Relaxed structures: P21/c La2Si2O7(001) on C2/m MnPS3(001)

2 cells of La2Si2O7(001) on 3 of MnPS3(001), with [1-10] along [010]; the film is strained by +3.4% and −3.8% in the plane and +0.0% along its normal. The learned potential PET-MAD placed the film on the substrate, for up to three pairs of terminations. DFT then relaxed up to 6 Å on each side of the interface, with the rest of the substrate held and the rest of the film rigid, and the same atoms of each slab alone.

The interface (24 La, 18 Mn, 84 O, 18 P, 54 S and 24 Si atoms), relaxed in r2SCAN+rVV10:
222
Lattice="0 10.4383 0 -9.0411 5.2192 0 0 0 51.84" pbc="T T F"
S -2.995 3.523 6.721
S -5.934 5.219 6.729
S -9.023 6.915 6.721
S -2.995 6.915 6.721
S -6.009 8.742 6.721
S -8.947 10.438 6.729
S -2.92 10.438 6.729
S -6.009 12.134 6.721
S -9.023 13.962 6.721
P -3.972 5.219 7.24
P -6.986 10.438 7.24
P -0.959 10.438 7.24
Mn -0.961 3.475 8.338
Mn -6.989 6.963 8.338
Mn -0.961 6.963 8.338
Mn -3.975 8.694 8.338
Mn -3.975 12.182 8.338
Mn -6.989 13.913 8.338
P -3.978 5.219 9.435
P -6.992 10.438 9.435
P -0.964 10.438 9.435
S -8.044 5.219 9.947
S -2.017 5.219 9.947
S -5.03 10.438 9.947
S -1.941 1.696 9.955
S -4.955 3.523 9.955
S -4.955 6.915 9.955
S -7.968 8.742 9.955
S -1.941 8.742 9.955
S -7.968 12.134 9.955
S -1.008 3.523 13.217
S -3.946 5.219 13.225
S -7.035 6.915 13.217
S -1.008 6.915 13.217
S -4.022 8.742 13.217
S -6.96 10.438 13.225
S -0.932 10.438 13.225
S -4.022 12.134 13.217
S -7.035 13.962 13.217
P -8.012 5.219 13.737
P -1.985 5.219 13.737
P -4.998 10.438 13.737
Mn -1.988 1.744 14.834
Mn -5.001 3.475 14.834
Mn -5.001 6.963 14.834
Mn -8.015 8.694 14.834
Mn -1.988 8.694 14.834
Mn -8.015 12.182 14.834
P -8.018 5.219 15.932
P -1.99 5.219 15.932
P -5.004 10.438 15.932
S -6.057 5.219 16.444
S -0.029 5.219 16.444
S -3.043 10.438 16.444
S -2.967 3.523 16.451
S -8.995 6.915 16.451
S -2.967 6.915 16.451
S -5.981 8.742 16.451
S -5.981 12.134 16.451
S -8.995 13.962 16.451
S -2.028 1.7 19.736
S -1.919 5.189 19.675
S -8.023 8.725 19.681
S -8.019 12.128 19.713
S -2.005 8.758 19.76
S -4.967 10.449 19.798
S -5.069 3.543 19.893
S -7.917 5.213 19.889
S -5.064 6.884 19.882
P -9.002 10.425 20.212
P -2.998 10.445 20.277
P -6.001 5.216 20.676
Mn -3.007 3.479 21.308
Mn -2.975 6.908 21.252
Mn -8.977 6.977 21.289
Mn -6.064 8.664 21.32
Mn -8.957 13.904 21.342
Mn -6.034 12.224 21.396
P -9.019 10.423 22.417
P -2.985 10.5 22.486
S -0.933 3.499 22.947
S -3.829 5.212 22.91
S -0.947 6.907 22.903
S -1.008 10.498 22.943
S -3.965 8.763 22.966
S -7.061 10.42 22.969
P -5.893 5.197 23.103
S -7.023 6.98 23.078
S -3.964 12.148 23.086
S -7.045 13.887 23.078
O -5.828 5.219 24.791
O -0.938 8.593 25.381
La -8.219 5.36 25.749
O -3.517 5.984 25.934
La -3.204 8.103 25.857
Si -4.726 4.953 26.079
O -4.355 3.427 26.225
O -8.872 11.435 26.363
Si -0.046 7.784 26.507
O -7.78 13.929 26.688
La -3.176 1.931 27.349
O -1.447 3.628 27.296
O -5.699 5.488 27.305
O -5.216 8.191 27.317
La -7.702 9.783 27.266
O -5.93 11.416 27.316
O -7.631 7.194 27.424
O -0.784 10.837 27.491
O -3.074 9.757 27.654
O -1.083 8.048 27.815
Si -6.083 6.956 27.916
Si -1.538 9.573 28.193
Si -1.45 4.006 28.852
Si -5.978 11.821 28.866
O -2.314 5.311 29.314
O -6.834 13.122 29.335
O -8.941 9.314 29.352
O -4.436 11.923 29.385
O -6.014 7.078 29.533
O -2.061 2.662 29.575
O -6.593 10.471 29.578
La -8.876 6.6 29.672
La -4.451 9.155 29.667
O -1.449 9.818 29.764
O -7.559 4.94 30.683
O -3.064 7.54 30.657
Si -2.51 6.024 30.773
Si -7.03 13.852 30.78
La -3.505 2.334 31.529
La -8.025 10.163 31.529
O -5.648 3.46 31.627
O -1.127 6.069 31.627
O -3.551 5.184 31.71
O -8.071 13.013 31.71
O -8.161 7.691 31.784
O -3.64 10.3 31.784
O -1.153 0.875 31.879
O -5.673 8.704 31.879
La -5.754 6.264 31.982
La -1.233 8.874 31.982
Si -0.399 2.047 32.701
Si -4.92 9.876 32.701
O -1.437 3.285 32.767
O -5.957 11.114 32.767
O -4.145 2.838 33.828
La -2.147 5.235 33.826
O -8.666 10.666 33.828
La -6.668 13.064 33.826
O -6.726 5.179 33.979
O -2.206 7.788 33.979
O -4.502 6.658 34.209
O -8.939 6.757 34.167
O -4.418 9.367 34.167
O -9.022 14.486 34.209
Si -8.209 5.386 34.648
Si -3.689 7.996 34.648
Si -3.889 2.838 35.421
Si -8.409 10.667 35.421
O -3.076 4.176 35.858
O -7.682 9.295 35.901
O -3.161 11.904 35.901
O -7.596 12.005 35.858
O -0.851 5.655 36.09
O -5.372 13.483 36.09
O -7.954 5.39 36.241
La -5.431 5.597 36.244
O -3.434 8 36.241
La -0.911 8.207 36.244
O -6.138 7.551 37.302
O -1.618 10.16 37.302
Si -7.179 8.786 37.367
Si -2.658 11.395 37.367
La -1.819 4.567 38.088
La -6.34 12.396 38.088
O -1.909 2.131 38.189
O -6.429 9.96 38.189
O -8.46 8.363 38.284
O -3.94 10.972 38.284
O -6.449 4.769 38.442
O -4.025 5.648 38.357
O -1.928 7.379 38.442
O -8.545 13.477 38.357
La -8.591 5.89 38.543
La -4.07 8.5 38.543
Si -5.059 4.784 39.274
Si -0.539 7.394 39.274
O -4.569 3.246 39.358
O -0.048 5.856 39.358
O -1.667 3.734 40.422
La -7.702 9.477 40.408
O -6.187 11.563 40.422
La -3.182 12.086 40.408
O -5.505 8.169 40.478
O -0.984 10.779 40.478
O -5.236 5.509 40.727
O -7.649 6.706 40.657
O -0.716 8.118 40.727
O -3.129 9.315 40.657
Si -6.111 6.808 41.182
Si -1.59 9.418 41.182
Si -1.531 3.859 42.018
Si -6.051 11.688 42.018
O -9.018 8.805 42.482
O -4.497 11.414 42.482
O -1.821 5.361 42.606
O -6.342 13.189 42.606
O -2.37 2.629 42.653
La -8.89 6.233 42.709
O -6.158 7.191 42.733
La -4.37 8.843 42.709
O -1.637 9.801 42.733
O -6.891 10.458 42.653
O -7.727 4.726 43.77
O -4.118 4.831 43.843
O -3.207 7.336 43.77
O -8.639 12.66 43.843
Si -2.831 5.794 43.929
Si -7.351 13.623 43.929
La -4.27 2.763 44.225
La -8.791 10.591 44.225
O -1.828 5.353 45.128
O -6.349 13.182 45.128

The strained slab of P21/c La2Si2O7(001) alone (24 La, 84 O and 24 Si atoms), relaxed in r2SCAN+rVV10:
132
Lattice="0 10.4383 0 -9.0411 5.2192 0 0 0 33.6" pbc="T T F"
O -6.014 5.287 6.707
O -0.9 8.48 6.894
O -3.579 6.035 7.397
La -8.089 5.364 7.458
La -3.157 8.08 7.646
Si -4.8 5.013 7.75
O -4.296 3.501 7.91
Si -0.075 7.776 8.135
O -8.871 11.423 8.109
O -7.843 13.92 8.445
O -1.374 3.679 9.033
O -5.926 11.463 9.041
La -3.197 2.029 9.097
O -5.17 8.229 9.073
La -7.69 9.796 9.071
O -0.781 0.453 9.168
O -5.423 5.519 9.23
O -7.538 7.156 9.152
O -1.223 8.106 9.36
O -3.098 9.866 9.394
Si -5.995 6.963 9.691
Si -1.546 9.644 9.867
Si -1.424 4.045 10.591
Si -5.979 11.876 10.589
O -2.278 5.362 11.037
O -8.922 9.332 11.113
O -4.446 11.982 11.127
O -6.839 13.172 11.059
O -2.056 2.706 11.298
O -6.009 7.174 11.304
O -6.597 10.521 11.295
La -8.848 6.62 11.385
La -4.441 9.21 11.407
O -1.362 9.798 11.443
O -7.532 4.989 12.413
O -3.045 7.584 12.377
Si -2.491 6.069 12.501
Si -7.011 13.898 12.508
La -3.486 2.378 13.256
La -8.006 10.207 13.256
O -5.629 3.504 13.354
O -3.531 5.228 13.437
O -1.108 6.113 13.354
O -8.052 13.057 13.437
O -8.141 7.735 13.511
O -3.621 10.344 13.511
O -1.133 0.919 13.607
O -5.654 8.748 13.607
La -5.735 6.308 13.709
La -1.214 8.918 13.709
Si -0.38 2.091 14.428
Si -4.901 9.92 14.428
O -1.417 3.329 14.494
O -5.938 11.158 14.494
O -4.126 2.881 15.555
La -2.128 5.279 15.553
O -8.646 10.71 15.555
La -6.648 13.108 15.553
O -6.707 5.223 15.707
O -2.186 7.832 15.707
O -4.482 6.702 15.936
O -8.919 6.801 15.894
O -4.399 9.411 15.894
O -9.003 14.53 15.936
Si -8.19 5.43 16.375
Si -3.67 8.04 16.375
Si -3.869 2.882 17.148
Si -8.39 10.711 17.148
O -3.056 4.22 17.586
O -7.662 9.338 17.628
O -3.142 11.948 17.628
O -7.577 12.048 17.586
O -5.352 3.089 17.817
O -0.832 5.699 17.817
O -7.935 5.434 17.968
La -5.412 5.641 17.971
O -3.414 8.044 17.968
La -0.891 8.251 17.971
O -6.119 7.595 19.029
O -1.598 10.204 19.029
Si -7.159 8.83 19.094
Si -2.639 11.439 19.094
La -1.8 4.611 19.816
La -6.321 12.44 19.816
O -1.89 2.175 19.916
O -6.41 10.004 19.916
O -8.441 8.407 20.011
O -3.921 11.016 20.011
O -4.005 5.692 20.084
O -8.526 13.521 20.084
O -6.429 4.813 20.169
O -1.909 7.423 20.169
La -8.572 5.934 20.27
La -4.051 8.544 20.27
Si -5.04 4.828 21.001
Si -0.519 7.438 21.001
O -4.55 3.29 21.085
O -0.029 5.9 21.085
O -1.647 3.778 22.149
La -7.683 9.521 22.135
O -6.168 11.607 22.149
La -3.162 12.13 22.135
O -5.486 8.213 22.205
O -0.965 10.822 22.205
O -7.63 6.75 22.384
O -3.11 9.359 22.384
O -5.217 5.553 22.455
O -0.696 8.162 22.455
Si -6.091 6.852 22.909
Si -1.571 9.462 22.909
Si -1.511 3.903 23.745
Si -6.032 11.732 23.745
O -8.998 8.849 24.209
O -4.478 11.458 24.209
O -1.802 5.404 24.333
O -6.322 13.233 24.333
O -2.351 2.673 24.38
La -8.871 6.277 24.436
La -4.35 8.887 24.436
O -6.871 10.502 24.38
O -6.138 7.235 24.46
O -1.618 9.845 24.46
O -7.708 4.77 25.497
O -3.187 7.38 25.497
O -4.099 4.875 25.57
O -8.62 12.704 25.57
Si -2.811 5.838 25.657
Si -7.332 13.667 25.657
La -4.251 2.807 25.952
La -8.772 10.635 25.952
O -1.809 5.397 26.855
O -6.329 13.226 26.855

The interface (24 La, 18 Mn, 84 O, 18 P, 54 S and 24 Si atoms), relaxed in r2SCAN+rVV10:
222
Lattice="0 10.4383 0 -9.0411 5.2192 0 0 0 53.76" pbc="T T F"
S -2.995 3.523 7.244
S -9.023 6.915 7.244
S -2.995 6.915 7.244
S -6.009 8.742 7.244
S -6.009 12.134 7.244
S -9.023 13.962 7.244
S -5.934 5.219 7.252
S -8.947 10.438 7.252
S -2.92 10.438 7.252
P -3.972 5.219 7.764
P -6.986 10.438 7.764
P -0.959 10.438 7.764
Mn -0.961 3.475 8.861
Mn -6.989 6.963 8.861
Mn -0.961 6.963 8.861
Mn -3.975 8.694 8.861
Mn -3.975 12.182 8.861
Mn -6.989 13.913 8.861
P -3.978 5.219 9.958
P -6.992 10.438 9.958
P -0.964 10.438 9.958
S -1.941 1.696 10.478
S -4.955 3.523 10.478
S -8.044 5.219 10.47
S -2.017 5.219 10.47
S -4.955 6.915 10.478
S -7.968 8.742 10.478
S -1.941 8.742 10.478
S -5.03 10.438 10.47
S -7.968 12.134 10.478
S -1.008 3.523 13.741
S -3.946 5.219 13.749
S -7.035 6.915 13.741
S -1.008 6.915 13.741
S -4.022 8.742 13.741
S -6.96 10.438 13.749
S -0.932 10.438 13.749
S -4.022 12.134 13.741
S -7.035 13.962 13.741
P -8.012 5.219 14.261
P -1.985 5.219 14.261
P -4.998 10.438 14.261
Mn -1.988 1.744 15.358
Mn -5.001 3.475 15.358
Mn -5.001 6.963 15.358
Mn -8.015 8.694 15.358
Mn -1.988 8.694 15.358
Mn -8.015 12.182 15.358
P -8.018 5.219 16.455
P -1.99 5.219 16.455
P -5.004 10.438 16.455
S -2.967 3.523 16.975
S -6.057 5.219 16.967
S -0.029 5.219 16.967
S -8.995 6.915 16.975
S -2.967 6.915 16.975
S -5.981 8.742 16.975
S -3.043 10.438 16.967
S -5.981 12.134 16.975
S -8.995 13.962 16.975
S -2.037 1.696 20.297
S -5.063 3.53 20.303
S -7.986 5.214 20.315
S -5.038 6.925 20.341
S -2.024 8.715 20.33
S -4.976 10.436 20.337
S -1.903 5.247 20.41
S -8.07 8.806 20.406
S -8.068 12.109 20.406
P -2.999 10.422 20.811
P -6.029 5.23 20.856
P -9.028 10.466 21.248
Mn -3.035 3.567 21.831
Mn -8.986 6.992 21.82
Mn -2.987 6.886 21.939
Mn -6.085 8.688 21.887
Mn -6.089 12.206 21.898
Mn -8.99 13.859 21.915
P -2.997 10.455 23.008
P -6.023 5.194 23.068
S -1.036 3.451 23.46
S -3.968 12.16 23.509
S -4.069 5.208 23.59
S -7.008 6.908 23.591
S -1.052 7.062 23.637
S -4.015 8.801 23.61
S -7.031 10.418 23.626
S -1.048 10.487 23.579
S -7.023 13.952 23.578
P -0.069 5.268 23.864
O -0.221 5.124 25.482
La -5.25 10.971 26.146
O -5.05 13.172 26.085
La -0.969 2.652 26.329
O -2.639 3.941 26.627
O -7.239 11.556 26.715
Si -8.471 10.622 26.989
Si -3.857 3.002 27.108
O -3.129 11.906 27.211
O -8.14 9.058 27.331
O -0.401 6.066 28.09
O -5.03 9.627 28.268
O -0.476 1.568 28.378
O -4.434 3.478 28.546
La -6.723 7.342 28.525
O -0.151 8.826 28.568
La -2.225 9.992 28.551
O -4.646 6.244 28.654
O -6.749 4.933 28.896
O -2.322 7.656 28.929
Si -0.721 7.37 29.032
Si -5.155 4.784 29.176
Si -5.121 9.751 29.893
Si -0.553 1.826 29.988
O -1.415 3.135 30.404
O -5.986 11.032 30.386
O -8.066 7.091 30.502
O -5.76 8.363 30.482
O -3.608 9.782 30.48
O -0.276 7.223 30.594
O -1.201 10.899 30.599
La -8.05 14.642 30.715
O -4.87 4.773 30.772
La -3.538 6.887 30.767
O -2.133 5.336 31.847
Si -1.62 3.812 31.891
Si -6.145 11.648 31.896
O -6.671 13.169 31.881
La -7.124 7.919 32.618
La -2.603 10.528 32.618
O -0.226 3.825 32.716
O -4.747 11.654 32.716
O -2.649 2.939 32.799
O -7.17 10.768 32.799
O -7.259 5.446 32.873
O -2.739 8.056 32.873
O -4.772 6.46 32.968
O -0.251 9.069 32.968
La -4.853 4.02 33.071
La -0.332 6.629 33.071
Si -8.539 5.022 33.79
Si -4.019 7.632 33.79
O -0.535 1.041 33.856
O -5.056 8.87 33.856
La -1.246 2.99 34.915
O -7.764 8.422 34.917
La -5.766 10.819 34.915
O -3.244 11.031 34.917
O -1.304 5.544 35.068
O -5.825 13.373 35.068
O -3.601 4.413 35.298
O -3.517 7.122 35.256
O -8.121 12.242 35.298
O -8.037 14.951 35.256
Si -2.788 5.751 35.737
Si -7.308 13.58 35.737
Si -7.508 8.423 36.51
Si -2.987 11.032 36.51
O -2.174 1.931 36.947
O -6.695 9.76 36.947
O -6.78 7.05 36.99
O -2.26 9.66 36.99
O -8.991 8.629 37.179
O -4.47 11.239 37.179
La -4.53 3.353 37.333
O -2.532 5.755 37.33
La -0.009 5.962 37.333
O -7.053 13.584 37.33
O -5.237 5.306 38.391
O -0.716 7.916 38.391
Si -6.277 6.541 38.456
Si -1.757 9.151 38.456
La -0.918 2.323 39.177
La -5.439 10.151 39.177
O -5.528 7.715 39.278
O -1.007 10.325 39.278
O -3.123 3.404 39.446
O -7.559 6.118 39.373
O -3.038 8.728 39.373
O -7.644 11.233 39.446
O -1.027 5.134 39.531
O -5.547 12.963 39.531
La -3.169 6.255 39.632
La -7.689 14.084 39.632
Si -4.158 2.539 40.363
O -8.188 8.831 40.447
Si -8.678 10.368 40.363
O -3.668 11.44 40.447
La -6.787 7.314 41.522
La -2.267 9.923 41.522
O -0.995 1.627 41.554
O -5.516 9.456 41.554
O -4.456 5.894 41.675
O -8.977 13.723 41.675
O -4.33 3.213 41.843
O -6.654 4.557 41.758
O -2.133 7.167 41.758
O -8.85 11.042 41.843
Si -5.125 4.547 42.291
Si -0.605 7.156 42.291
Si -0.668 1.559 43.15
Si -5.188 9.387 43.15
O -8.103 6.705 43.378
O -3.582 9.315 43.378
O -5.61 7.87 43.6
O -1.09 10.48 43.6
La -3.482 6.886 43.699
La -8.002 14.715 43.699
O -1.457 2.743 43.926
O -5.156 4.754 43.904
O -0.635 7.364 43.904
O -5.978 10.572 43.926
O -2.409 5.087 44.896
O -6.929 12.916 44.896
Si -1.461 3.734 45.216
Si -5.981 11.563 45.216
O -9.024 9.454 45.543
O -4.503 12.064 45.543
La -4.328 3.708 45.879
La -8.849 11.537 45.879
O -2.295 3.117 46.449
O -6.816 10.946 46.449

The strained slab of P21/c La2Si2O7(001) alone (24 La, 84 O and 24 Si atoms), relaxed in r2SCAN+rVV10:
132
Lattice="0 10.4383 0 -9.0411 5.2192 0 0 0 34.56" pbc="T T F"
O -3.458 3.285 6.932
O -7.979 11.116 6.932
La -1.416 2.726 7.531
La -5.938 10.554 7.53
O -1.272 4.827 7.81
O -5.792 12.654 7.813
Si -4.302 2.673 8.164
Si -8.824 10.503 8.162
O -7.909 9.126 8.469
O -3.386 11.736 8.474
O -0.627 1.656 9.506
O -4.302 3.654 9.46
O -5.149 9.485 9.506
O -8.823 11.481 9.461
La -6.806 7.334 9.719
La -2.284 9.943 9.72
O -4.678 6.35 9.799
O -0.157 8.958 9.799
O -6.702 4.905 10.029
O -2.181 7.514 10.031
Si -5.094 4.831 10.255
Si -0.573 7.44 10.256
Si -0.647 1.856 11.124
Si -5.169 9.686 11.123
O -1.437 3.199 11.562
O -8.153 7.051 11.646
O -3.634 9.661 11.645
O -5.958 11.029 11.562
O -5.834 8.334 11.732
O -1.313 10.942 11.733
O -4.757 4.756 11.845
O -0.233 7.364 11.845
La -3.505 6.904 11.906
La -8.024 14.733 11.905
O -2.112 5.385 13.012
O -6.632 13.214 13.013
Si -1.618 3.854 13.059
Si -6.138 11.683 13.059
La -7.12 7.955 13.782
La -2.599 10.565 13.782
O -0.222 3.861 13.88
O -4.742 11.69 13.88
O -2.645 2.976 13.963
O -7.255 5.483 14.037
O -2.735 8.092 14.037
O -7.166 10.805 13.963
O -4.768 6.496 14.133
O -0.247 9.106 14.133
La -4.848 4.056 14.235
La -0.328 6.666 14.235
O -0.531 1.077 15.02
Si -8.535 5.059 14.954
Si -4.014 7.668 14.954
O -5.052 8.906 15.02
La -1.242 3.027 16.079
O -7.76 8.458 16.081
La -5.762 10.855 16.079
O -3.24 11.068 16.081
O -1.3 5.58 16.232
O -5.821 13.409 16.232
O -3.513 7.159 16.42
O -8.033 14.988 16.42
O -3.596 4.45 16.462
O -8.117 12.278 16.462
Si -2.783 5.788 16.901
Si -7.304 13.617 16.901
Si -7.504 8.459 17.674
Si -2.983 11.069 17.674
O -2.17 1.968 18.112
O -6.691 9.796 18.112
O -6.776 7.086 18.154
O -2.256 9.696 18.154
O -8.987 8.666 18.343
O -4.466 11.275 18.343
La -4.526 3.389 18.497
O -2.528 5.792 18.494
La -0.005 5.999 18.497
O -7.049 13.621 18.494
O -5.233 5.343 19.555
Si -6.273 6.578 19.62
O -0.712 7.952 19.555
Si -1.753 9.187 19.62
La -0.914 2.359 20.341
La -5.435 10.188 20.341
O -5.524 7.752 20.442
O -1.003 10.361 20.442
O -7.555 6.155 20.537
O -3.034 8.764 20.537
O -3.119 3.44 20.61
O -7.64 11.269 20.61
O -1.023 5.171 20.695
O -5.543 12.999 20.695
La -3.165 6.292 20.796
La -7.685 14.12 20.796
Si -4.154 2.576 21.527
Si -8.674 10.405 21.527
O -8.184 8.867 21.611
O -3.663 11.477 21.611
O -0.991 1.663 22.718
La -6.783 7.35 22.686
O -5.512 9.492 22.718
La -2.263 9.96 22.686
O -4.452 5.931 22.839
O -8.973 13.759 22.839
O -6.65 4.594 22.922
O -2.129 7.203 22.922
O -4.326 3.25 23.008
O -8.846 11.079 23.008
Si -5.121 4.583 23.456
Si -0.6 7.193 23.456
Si -0.664 1.595 24.314
Si -5.184 9.424 24.314
O -8.099 6.742 24.542
O -3.578 9.351 24.542
O -5.606 7.907 24.764
O -1.086 10.516 24.764
La -3.478 6.922 24.863
La -7.998 14.751 24.863
O -1.453 2.779 25.09
O -5.152 4.791 25.069
O -0.631 7.4 25.069
O -5.974 10.608 25.09
O -2.405 5.123 26.06
O -6.925 12.952 26.06
Si -1.457 3.771 26.38
Si -5.977 11.599 26.38
O -9.02 9.491 26.707
O -4.499 12.101 26.707
La -4.324 3.744 27.043
La -8.845 11.573 27.043
O -2.291 3.154 27.613
O -6.812 10.982 27.613
